Relaxed structures: amorphous Ga20Ge16S50Se14

A learned potential made each cell by melting and quenching, and DFT then relaxed it at 0 K.

A cell of the glass, with its volume free (Ga20Ge16S50Se14), relaxed in r2SCAN+rVV10:
100
Lattice="13.594 0 0 0 13.594 0 0 0 13.594" pbc="T T T"
S 7.015 3.293 0.037
Ge 5.324 4.739 0.046
Ge 1.906 11.134 0.034
S 11.398 7.601 0.109
S 0.476 12.771 0.145
S 1.137 5.351 0.18
Ga 13.285 3.705 0.629
S 10.95 4.195 0.709
Se 4.793 9.74 0.681
S 3.951 11.837 0.702
Se 1.235 9.17 1.098
S 7.705 12.576 1.163
Ge 9.689 8.473 1.252
S 3.444 1.332 1.413
Ga 7.013 10.399 1.355
Se 11.127 0.419 1.775
S 4.662 4.717 2.176
S 8.648 6.751 2.312
S 10.792 10.139 2.315
Ga 9.713 12.146 2.302
Ga 10.206 5.206 2.716
Ge 4.671 2.544 2.804
Ga 3.435 13.087 2.766
Se 13.517 2.838 2.96
S 6.811 2.096 3.172
Ga 1.615 10.131 3.249
Ga 6.88 13.442 3.188
S 7.136 9.474 3.457
Ge 11.333 1.864 3.612
S 1.476 12.327 3.626
Se 1.968 5.77 3.661
S 5.118 12.42 4.04
S 9.812 3.411 4.055
S 11.723 6.397 4.186
Ga 13.513 4.9 4.305
Se 3.806 9.178 4.292
S 8.838 12.679 4.424
S 3.385 2.198 4.636
Ge 8.163 10.603 5.024
Ga 2.161 7.549 5.131
Se 0.29 9.143 5.057
S 9.863 9.141 5.422
S 11.707 0.806 5.519
Se 6.04 4.421 5.776
S 3.626 10.43 6.141
Ge 4.8 2.513 6.333
Ge 11.222 5.87 6.419
S 6.713 7.654 6.422
Ge 1.178 11.122 6.435
S 13.06 4.458 6.58
S 6.028 0.708 6.668
S 7.181 11.247 6.908
S 0.965 0.905 7.072
Ga 12.67 2.16 7.069
S 9.311 4.988 7.068
Ga 5.139 6.096 7.144
S 2.966 6.844 7.253
Ge 10.414 9.142 7.546
S 11.973 7.527 7.714
S 11.188 11.17 7.95
S 9.136 0.788 7.982
Ga 3.323 8.987 8
Ga 6.828 9.347 7.974
Ga 8.029 6.58 8.082
S 3.616 2.99 8.163
S 1.146 9.464 8.364
S 3.573 12.677 8.437
Ge 2.539 1.068 8.599
Ge 7.063 0.87 8.675
S 11.684 2.433 9.116
S 8.802 8.548 9.089
S 6.078 5.902 9.288
Se 5.054 9.43 9.642
S 13.53 12.67 9.832
Se 6.321 2.781 9.853
S 6.931 12.54 9.898
Ga 10.036 0.941 10.015
S 1.342 4.055 10.006
Ge 11.6 11.422 10.172
Ga 0.765 10.514 10.307
Ga 12.858 3.614 10.689
Ga 3.765 12.64 10.693
S 2.542 1.051 10.948
Ga 4.937 7.185 10.949
S 2.684 7.103 11.016
S 12.255 5.732 11.104
Se 8.685 5.646 11.327
Se 12.422 9.546 11.272
S 10.271 12.65 11.317
S 2.668 10.672 11.529
Ge 7.869 3.376 11.577
S 5.81 12.87 11.573
Ga 0.547 0.236 11.766
Ge 2.194 5.064 11.804
S 9.471 1.964 11.937
S 4.002 3.804 12.111
Se 12.708 2.035 12.525
Ge 10.691 5.771 12.639
Se 5.887 6.993 13.147
S 8.316 9.365 13.399

A cell of the glass, with its volume free (Ga20Ge16S50Se14), relaxed in r2SCAN+rVV10:
100
Lattice="13.7441 0 0 0 13.7441 0 0 0 13.7441" pbc="T T T"
S 10.921 13.254 0.053
Se 11.469 8.213 0.302
Ge 2.953 12.626 0.261
S 9.482 4.793 0.814
Se 3.832 10.471 0.769
Ge 1.756 9.416 0.986
Ge 11.497 3.917 1.131
Se 8.366 10.56 1.125
Se 7.755 1.595 1.16
S 5.101 5.963 1.368
S 0.056 10.822 1.37
Ge 6.846 7.351 1.572
Ge 9.841 0.606 1.682
Ga 10.089 9.026 2.006
S 2.269 13.67 2.098
S 11.369 2.095 2.392
S 4.604 2.432 2.361
S 12.778 5.289 2.413
Se 1.733 7.879 2.78
S 8.689 7.286 2.875
Ge 6.311 1.129 3.002
Ga 3.942 7.222 3.001
S 5.719 8.854 2.969
Ge 0.91 12.146 2.958
Se 5.639 12.63 3.005
Ga 7.907 11.864 3.137
Ga 5.369 4.335 3.21
S 9.61 13.247 3.581
S 7.508 4.401 3.66
Se 11.523 9.05 3.946
S 12.962 13.257 3.876
S 0.275 2.557 4.368
Ge 13.004 4.501 4.503
Ge 7.491 8.533 4.466
S 4.007 5.631 4.638
Se 10.516 4.856 4.761
S 8.32 10.454 4.923
Se 1.624 11.023 4.93
S 3.203 1.182 5.084
S 6.884 1.246 5.282
Ga 11.595 7.082 5.449
Ga 7.479 3.512 5.695
S 13.712 6.201 5.683
Ge 13.689 12.44 5.805
Ge 1.434 1.867 6.193
S 7.471 7.206 6.162
Ga 4.867 0.311 6.327
S 10.838 0.96 6.425
Ga 5.374 6.347 6.412
S 5.11 11.805 6.485
S 9.486 4.189 6.625
S 11.889 11.342 6.654
S 5.815 4.198 7.13
S 0.804 8.885 7.13
S 0.449 0.215 7.367
Se 10.635 7.939 7.439
S 1.673 3.605 7.503
Se 4.149 7.961 7.634
Ga 10.517 12.853 7.747
Ga 12.454 9.402 7.891
S 8.541 11.883 7.929
Ge 10.731 1.993 8.345
S 4.789 1.25 8.562
Ga 4.63 11.156 8.557
S 8.504 1.884 8.827
Ga 3.172 2.914 8.983
Se 12.084 3.674 9.12
Ge 1.189 9.071 9.294
Se 3.48 13.265 9.268
Ge 6.439 4.247 9.553
Ga 5.476 8.114 9.575
S 4.113 4.886 9.681
S 11.198 0.12 9.822
S 7.174 6.58 9.914
S 1.429 6.89 9.939
S 2.908 10.346 9.926
S 12.999 9.865 10.033
S 6.182 10.3 10.049
Ga 8.338 11.257 10.041
Ge 9.223 0.904 10.718
S 2.405 2.384 11.115
S 10.393 6.157 11.097
Ga 11.046 4.001 11.294
S 9.824 10.272 11.399
Ga 3.098 0.233 11.566
S 7.839 13.1 11.556
S 4.525 7.822 11.767
Ga 3.798 4.109 11.856
Ge 2.337 7.102 11.931
Ga 6.229 6.239 12.018
S 9.467 2.521 12.156
S 1.438 12.708 12.399
S 5.979 4.057 12.512
S 0.997 8.64 12.782
Se 12.807 3.722 12.937
Ga 9.418 11.823 12.964
S 4.658 0.034 13.167
S 2.385 5.296 13.175
Ga 9.986 6.55 13.234
S 7.648 7.617 13.259

A cell of the glass, with its volume free (Ga20Ge16S50Se14), relaxed in r2SCAN+rVV10:
100
Lattice="13.6514 0 0 0 13.6514 0 0 0 13.6514" pbc="T T T"
Ge 9.243 5.617 0.117
Se 1.997 13.015 0.076
Ge 12.027 3.266 0.18
S 4.777 6.819 0.657
Se 8.173 10.535 0.957
S 10.166 3.875 1.203
S 6.012 3.367 1.317
S 5.649 13.169 1.26
S 1.111 7.44 1.488
Se 11.58 9.606 1.619
Ge 6.142 5.556 1.822
Se 13.421 2.164 1.869
Ge 0.566 4.531 1.977
Se 8.254 6.629 1.974
Ga 3.106 6.511 2.083
S 1.767 10.769 2.511
S 2.6 4.434 2.79
Ga 9.847 10.783 2.868
Ge 1.293 8.77 3.246
Se 5.001 9.517 3.183
S 9.882 12.959 3.409
S 12.635 5.111 3.549
Ge 6.18 3.168 3.551
S 8.196 2.302 3.673
S 5.694 5.325 3.993
S 13.365 12.899 4.055
Se 3.54 7.877 4.176
Ga 3.229 11.153 4.195
Ga 12.863 2.878 4.263
S 9.011 9.22 4.301
S 3.422 13.413 4.514
S 13.236 8.779 4.6
Ge 6.959 9.784 4.854
Ge 11.427 13.514 4.915
S 6.634 11.947 5.014
Ga 1.258 0.394 5.227
S 11.04 2.031 5.205
S 1.173 2.623 5.283
Ga 13.096 6.615 5.341
S 5.395 2.209 5.464
Ge 7.636 2.304 5.843
S 8.196 4.426 6.225
S 6.405 8.182 6.251
S 3.11 10.431 6.314
S 11.08 6.376 6.361
S 1.35 6.124 6.463
Ga 3.67 12.569 6.741
S 11.198 12.301 6.848
S 8.606 0.773 7.1
Ga 7.209 12.607 7.102
S 1.54 13.334 7.445
S 4.505 5.914 7.521
Ga 11.386 5.186 8.178
S 8.425 10.754 8.224
Se 5.276 13.427 8.191
Ga 7.094 8.818 8.274
Se 13.105 9.047 8.293
S 12.531 1.861 8.432
Ga 7.943 4.456 8.424
Ge 0.545 6.95 8.357
Ge 11.658 13.501 8.65
Ga 1.061 1.326 8.933
Ga 4.701 4.329 9.084
S 8.029 6.85 9.206
Ga 4.178 7.289 9.232
S 6.457 3.051 9.337
S 5.121 9.395 9.319
Se 9.966 3.923 9.485
S 13.18 5.334 9.47
S 2.624 3.243 9.552
S 13.013 12.168 9.764
Ga 1.059 9.65 9.901
S 2.036 7.483 10.015
Se 2.65 11.451 10.021
S 9.739 0.023 10.109
Ga 8.806 11.507 10.365
S 4.821 5.904 11
S 1.129 0.815 11.141
Ge 6.992 6.481 11.188
S 4.766 0.585 11.279
S 10.401 10.112 11.324
Ge 3.029 1.943 11.351
S 6.812 11.842 11.412
Ga 5.628 9.782 11.552
Ga 12.269 11.485 11.76
S 11.682 2.318 11.868
Ge 10.396 0.549 12.314
S 7.808 4.715 12.282
S 7.177 8.338 12.335
Se 0.314 9.809 12.325
Ge 2.377 11.162 12.343
Se 10.546 7.181 12.59
S 3.973 9.818 13.083
S 8.502 0.961 13.315
S 3.247 2.635 13.436
Se 13.568 5.005 13.388
Ga 4.21 0.478 13.497
Ge 10.039 9.352 13.541
S 11.595 12.758 13.467
Ga 7.372 12.658 13.56

A cell of the glass, with its volume free (Ga20Ge16S50Se14), relaxed in r2SCAN+rVV10:
100
Lattice="13.7477 0 0 0 13.7477 0 0 0 13.7477" pbc="T T T"
Ge 4.603 1.113 0.329
S 5.243 8.525 0.31
S 6.709 0.388 0.359
S 8.82 3.506 0.414
Se 10.792 6.562 0.529
Ga 7.567 8.189 0.594
Ga 10.684 2.26 0.724
S 10.036 0.098 0.789
Se 0.387 12.314 0.966
S 0.15 7.311 1.464
S 7.951 11.09 1.748
Se 4.175 11.737 1.679
S 2.557 4.952 1.827
Se 1.484 9.072 1.762
Ga 4.333 3.491 2.017
Ge 0.083 4.795 2.035
Ge 6.372 12.578 1.963
S 3.694 1.358 2.327
S 12.209 2.702 2.432
S 8.205 7.769 2.707
Se 11.6 9.624 2.84
Ge 13.62 10.802 2.752
S 6.069 4.486 3.011
Ga 7.59 9.732 3.542
S 8.945 2.477 3.928
Ge 2.434 5.405 4.045
S 3.418 7.349 4.006
Se 6.474 13.665 4.031
Ge 11.012 3.266 4.251
S 0.257 5.175 4.315
S 10.837 13.101 4.323
S 10.691 5.471 4.432
S 5.551 9.673 4.638
S 0.558 11.843 4.553
Ga 10.898 10.796 4.774
Ga 8.546 12.908 4.828
Ge 5.438 4.279 5.112
S 3.265 3.791 5.299
S 8.69 10.649 5.365
Ga 4.953 7.625 5.605
S 3.862 12.473 5.944
Ge 8.237 2.521 6.039
S 12.073 2.482 6.021
S 0.748 8.267 5.986
S 6.056 2.435 6.238
Ga 11.016 0.529 6.319
S 6.252 5.944 6.298
Ga 0.297 10.444 6.347
Ge 10.105 5.646 6.572
Ga 5.145 10.765 6.649
S 9.114 7.608 6.7
S 11.757 10.306 6.83
S 8.746 0.458 6.861
S 1.319 0.894 7.029
S 9.077 3.923 7.552
Ge 2.512 12.877 7.629
Ga 11.022 8.297 7.728
Se 4.247 8.709 7.707
S 11.983 6.094 7.815
Ge 1.947 7.894 7.774
S 11.849 13.28 8.199
Se 2.148 5.586 8.26
S 1.153 11.261 8.268
Se 6.655 11.837 8.301
Ga 13.676 1.048 8.787
Se 8.588 10.65 9.046
S 13.292 3.137 9.436
S 3.91 13.094 9.37
S 1.107 8.593 9.722
Ge 10.149 12.746 9.749
S 11.004 8.654 9.946
Se 3.502 2.871 10.084
Ga 11.342 6.422 10.111
S 6.274 8.213 10.34
Ga 1.645 6.509 10.413
S 8.85 0.544 10.555
Ge 2.874 0.725 10.747
S 9.613 5.083 10.746
S 0.655 0.168 10.83
Ge 7.516 9.822 11.258
S 11.384 12.126 11.424
Ga 13.673 2.364 11.528
Se 13.3 5.738 11.508
Se 2.698 10.394 11.925
Se 6.229 11.71 11.862
S 3.294 6.191 12.091
Ga 3.117 3.849 12.218
Ga 5.491 7.195 12.18
Ga 10.369 0.228 12.326
S 11.528 2.291 12.321
S 12.883 9.544 12.517
S 8.967 9.181 12.778
S 3.245 13.654 12.798
Ge 9.312 5.276 12.924
S 1.224 3.122 13.204
Ga 12.761 7.412 13.18
S 7.132 6.037 13.408
Ga 4.66 10.649 13.351
S 5.003 3.277 13.477
Ge 0.933 10.363 13.459

A cell of the glass, with its volume free (Ga20Ge16S50Se14), relaxed in r2SCAN+rVV10:
100
Lattice="13.8358 0 0 0 13.8358 0 0 0 13.8358" pbc="T T T"
S 13.779 6.09 0.206
S 6.234 6.419 0.23
Ge 2.811 9.931 0.23
S 6.387 0.093 0.299
Ge 2.126 5.979 0.307
S 11.679 3.173 0.979
Ga 7.949 10.669 1.02
S 8.653 8.567 1.155
Ga 10.783 13.654 1.184
S 2.917 13.249 1.611
S 5.339 3.187 1.892
Ga 13.08 4.753 1.88
Ga 5.162 5.51 1.977
S 9.926 11.644 2.092
Ga 5.203 13.309 2.124
Se 13.014 0.333 2.189
S 8.863 4.853 2.25
S 2.963 6.027 2.326
S 3.021 9.452 2.391
Se 12.719 9.764 2.369
S 9.153 0.934 2.492
S 6.24 11.077 2.481
Ga 10.207 3.101 2.629
S 0.777 3.751 3.163
S 11.851 6.283 3.326
Ge 1.023 9.843 3.314
Ge 5.196 2.535 3.942
Ge 9.465 12.982 3.87
Ga 13.26 2.24 3.964
S 6.072 6.396 3.962
Ge 7.832 5.169 4.14
S 5.189 0.344 4.202
S 9.056 9.196 4.257
Ga 11.265 9.984 4.288
Ge 13.497 13.066 4.265
S 1.451 11.749 4.379
Ga 7.201 10.663 4.59
S 11.076 2.747 4.738
S 7.351 3.023 4.885
S 1.341 8.213 4.934
S 3.529 3.574 5.07
Ga 13.177 7.043 5.056
Ga 11.351 4.962 5.207
Se 11.382 12.32 5.279
S 8.005 12.615 5.444
S 0.301 0.875 5.549
S 5.572 9.403 5.531
S 9.231 5.772 5.93
S 11.856 8.694 6.102
Ga 9.624 8.092 6.215
S 13.096 5.386 6.527
Ga 1.392 9.437 6.946
Ga 7.181 3.045 7.239
Ge 4.236 3.412 7.155
Se 3.709 12.292 7.337
S 5.925 5.05 7.425
Ge 4.737 10.094 7.451
Se 5.459 1.46 7.57
S 13.831 10.965 7.645
S 8.501 9.181 7.807
Se 3.158 8.419 8.068
S 9.109 2.926 8.271
Ga 1.566 12.183 8.72
Se 2.989 4.138 9.021
S 1.606 0.581 9.075
S 11.794 1.372 9.158
S 6.044 10.448 9.191
Ge 9.808 9.674 9.541
Ge 5.175 4.956 9.603
S 8.693 6.225 9.703
S 10.056 11.844 9.744
Ga 4.536 12.04 9.684
S 12.331 4.947 9.771
Se 11.759 8.474 9.775
Ge 8.483 4.064 10.111
Ge 13.585 0.725 10.284
S 5.238 6.957 10.422
S 2.575 11.092 10.504
Ga 10.814 6.405 10.58
Ge 11.8 3.042 10.689
S 6.39 3.484 10.751
S 5.356 13.79 10.787
S 13.289 12.524 11.102
Se 8.142 9.109 11.477
S 13.597 2.313 11.85
Se 9.737 3.15 11.876
Ga 10.36 11.884 12.009
Ga 1.424 12.236 12.143
Ga 4.675 6.29 12.53
Se 7.875 11.299 12.461
S 3.137 4.604 12.71
Se 2.705 7.937 12.743
Ge 4.898 13.026 12.784
S 10.523 0.11 12.876
Se 10.536 6.365 12.981
S 11.388 10.186 13.082
S 4.704 10.775 13.136
Ge 9.886 8.547 13.174
Se 2.783 0.216 13.381
S 0.863 10.874 13.82

A cell of the glass, with its volume free (Ga20Ge16S50Se14), relaxed in r2SCAN+rVV10:
100
Lattice="13.6471 0 0 0 13.6471 0 0 0 13.6471" pbc="T T T"
Ga 11.906 5.938 0.157
Ga 6.839 8.692 0.247
Se 2.728 5.229 0.39
Ga 0.94 3.679 0.486
S 7.428 0.074 0.557
Ge 8.451 5.289 0.713
Ge 5.803 12.248 0.855
S 12.001 8.038 1.278
S 10.211 11.257 1.318
S 12.676 4.315 1.441
S 6.762 6.576 1.439
Ge 9.955 9.073 1.472
Ge 3.717 1.4 1.565
Ga 7.136 1.917 1.845
S 6.509 10.38 1.762
S 1.581 1.787 2.019
S 4.21 12.999 2.269
S 12.76 13.223 2.337
Se 5.131 3.169 2.526
S 9.76 5.2 2.451
S 1.879 10.532 2.609
Ge 11.153 11.916 3.221
Ga 8.216 6.642 3.309
S 9.023 8.737 3.457
Ge 0.407 11.924 3.603
S 4.499 8.411 3.74
Se 8.357 2.164 3.862
Ge 2.412 9.074 4.218
S 1.105 7.298 4.279
S 12.455 10.506 4.332
Ga 1.304 1.684 4.406
S 9.628 12.966 4.424
S 12.971 2.777 4.473
Ge 6.677 3.606 4.606
S 6.914 5.771 4.921
S 6.398 11.471 5.04
S 1.387 13.162 5.126
S 2.772 3.206 5.275
Ge 5.256 9.631 5.463
S 11.411 7.889 5.995
Ga 0.002 7.358 6.234
Se 3.015 10.179 6.326
S 4.162 0.17 6.465
Ge 12.837 2.929 6.645
Ga 9.704 12.35 6.586
S 6.115 3.279 6.742
Ge 4.104 2.33 6.807
S 6.197 8.17 6.811
S 8.99 10.174 6.872
Ga 6.08 12.765 6.93
Se 3.436 6.155 6.962
Se 10.713 2.034 7.08
S 8.103 0.251 7.384
Se 13.334 5.204 7.544
S 11.691 11.86 7.62
Ga 11.051 9.498 7.679
S 0.636 1.648 7.808
Ga 11.188 6.496 7.872
Ga 2.809 8.219 7.932
S 9.308 5.357 8.016
S 0.587 8.644 7.992
Ga 7.187 9.626 8.224
Ga 13.143 13.483 8.447
S 5.59 11.239 8.582
Ga 10.262 3.525 8.869
Se 3.453 2.938 9.059
Ge 3.751 5.273 9.141
S 11.191 8.161 9.452
Se 1.24 11.866 9.464
Ge 7.925 0.506 9.706
S 3.755 8.969 9.843
S 5.77 5.72 9.948
S 2.693 13.486 9.871
S 5.771 0.695 10.042
Se 8.375 2.808 10.204
S 1.949 6.004 10.196
S 7.579 8.745 10.239
S 11.979 3.868 10.325
S 12.126 0.138 10.556
Ge 5.567 7.856 10.561
Ga 6.137 12.178 10.644
Se 8.563 12.226 10.845
Ge 13.495 12.126 11.505
Ge 12.44 2.174 11.655
Se 11.918 10.473 11.783
S 13.038 6.649 11.961
Ga 3.006 13.401 12.141
S 0.889 2.5 12.159
Ga 9.456 3.146 12.392
Ga 1.753 6.678 12.418
Se 4.654 11.52 12.449
S 9.813 5.481 12.562
S 5.06 8.015 12.701
Se 4.116 1.752 12.925
Ga 13.188 8.761 12.928
S 1.765 8.879 13.017
S 10.933 1.731 13.232
S 8.98 8.672 13.169
S 1.13 12.639 13.184
S 7.506 3.378 13.637
